Relaxed crystal structures

Sr2MnUO6 (P21/c), relaxed in r2SCAN:
{"group": "P2_1/c", "cell": {"a": 5.825, "b": 5.888, "c": 10.071, "beta": 125.12}, "sites": [["Sr", "4e", 0.2401, 0.0386, 0.7487], ["Mn", "2a", 0, 0, 0], ["U", "2d", 0.5, 0, 0.5], ["O", "4e", 0.1728, 0.2058, 0.4592], ["O", "4e", 0.2501, 0.7149, 0.4557], ["O", "4e", 0.3344, 0.0233, 0.2533]]}

Sr2MnWO6 (P21/c), relaxed in r2SCAN:
{"group": "P2_1/c", "cell": {"a": 5.668, "b": 5.676, "c": 9.812, "beta": 125.38}, "sites": [["Sr", "4e", 0.2451, 0.0262, 0.7495], ["Mn", "2a", 0, 0, 0], ["W", "2d", 0.5, 0, 0.5], ["O", "4e", 0.2024, 0.2061, 0.4683], ["O", "4e", 0.2631, 0.7322, 0.4667], ["O", "4e", 0.326, 0.0119, 0.2638]]}

Sr2NiUO6 (P21/c), relaxed in r2SCAN:
{"group": "P2_1/c", "cell": {"a": 5.767, "b": 5.77, "c": 9.947, "beta": 125.15}, "sites": [["Sr", "4e", 0.2415, 0.0299, 0.7481], ["Ni", "2a", 0, 0, 0], ["U", "2d", 0.5, 0, 0.5], ["O", "4e", 0.1814, 0.2171, 0.4649], ["O", "4e", 0.2458, 0.7171, 0.4631], ["O", "4e", 0.3185, 0.0137, 0.2494]]}

Na2UTcO6 (P21/c), relaxed in r2SCAN:
{"group": "P2_1/c", "cell": {"a": 5.553, "b": 5.659, "c": 9.662, "beta": 124.86}, "sites": [["Na", "4e", 0.2413, 0.036, 0.7498], ["Tc", "2a", 0, 0, 0], ["U", "2d", 0.5, 0, 0.5], ["O", "4e", 0.156, 0.213, 0.4558], ["O", "4e", 0.2446, 0.7026, 0.4562], ["O", "4e", 0.3293, 0.0234, 0.2443]]}

K2UTcO6 (Fm-3m), relaxed in r2SCAN:
{"group": "Fm-3m", "cell": {"a": 8.191}, "sites": [["K", "8c", 0.25, 0.25, 0.25], ["Tc", "4a", 0, 0, 0], ["U", "4b", 0.5, 0.5, 0.5], ["O", "24e", 0.2449, 0, 0]]}

KURuO6 (F-43m), relaxed in r2SCAN:
{"group": "F-43m", "cell": {"a": 8.021}, "sites": [["K", "4c", 0.25, 0.25, 0.25], ["Ru", "4a", 0, 0, 0], ["U", "4b", 0.5, 0.5, 0.5], ["O", "24f", 0.2416, 0, 0]]}

KUOsO6 (F-43m), relaxed in r2SCAN:
{"group": "F-43m", "cell": {"a": 8.046}, "sites": [["K", "4c", 0.25, 0.25, 0.25], ["Os", "4a", 0, 0, 0], ["U", "4b", 0.5, 0.5, 0.5], ["O", "24f", 0.2408, 0, 0]]}

KUOsO6 (P4/nmm), relaxed in r2SCAN:
{"group": "P4/nmm", "origin": 2, "cell": {"a": 5.683, "c": 8.065}, "sites": [["K", "2a", 0.75, 0.25, 0], ["U", "2c", 0.25, 0.25, 0.2632], ["Os", "2c", 0.25, 0.25, 0.7522], ["O", "2c", 0.25, 0.25, 0.9966], ["O", "2c", 0.25, 0.25, 0.5163], ["O", "8j", 0.5089, 0.5089, 0.2437]]}

NaUOsO6 (P21), relaxed in r2SCAN:
{"group": "P2_1", "cell": {"a": 5.515, "b": 5.59, "c": 7.883, "beta": 89.82}, "sites": [["Na", "2a", 0.7467, 0.036, 0.5], ["Os", "2a", 0.2483, 0.0052, 0.7447], ["U", "2a", 0.252, 0.0059, 0.2372], ["O", "2a", 0.9491, 0.2228, 0.2273], ["O", "2a", 0.5467, 0.7815, 0.2957], ["O", "2a", 0.0334, 0.7041, 0.2274], ["O", "2a", 0.4733, 0.2977, 0.2963], ["O", "2a", 0.318, 0.0164, 0.9816], ["O", "2a", 0.1812, 0.9917, 0.5019]]}

AgUOsO6 (P21), relaxed in r2SCAN:
{"group": "P2_1", "cell": {"a": 5.555, "b": 5.626, "c": 7.918, "beta": 89.89}, "sites": [["Ag", "2a", 0.7491, 0.036, 0.4988], ["Os", "2a", 0.2484, 0.0261, 0.7533], ["U", "2a", 0.249, 0.0263, 0.2429], ["O", "2a", 0.955, 0.252, 0.2222], ["O", "2a", 0.5432, 0.7977, 0.2881], ["O", "2a", 0.0237, 0.7338, 0.2229], ["O", "2a", 0.4766, 0.3188, 0.288], ["O", "2a", 0.3145, 0.0355, 0.9881], ["O", "2a", 0.1832, 1.0149, 0.508]]}
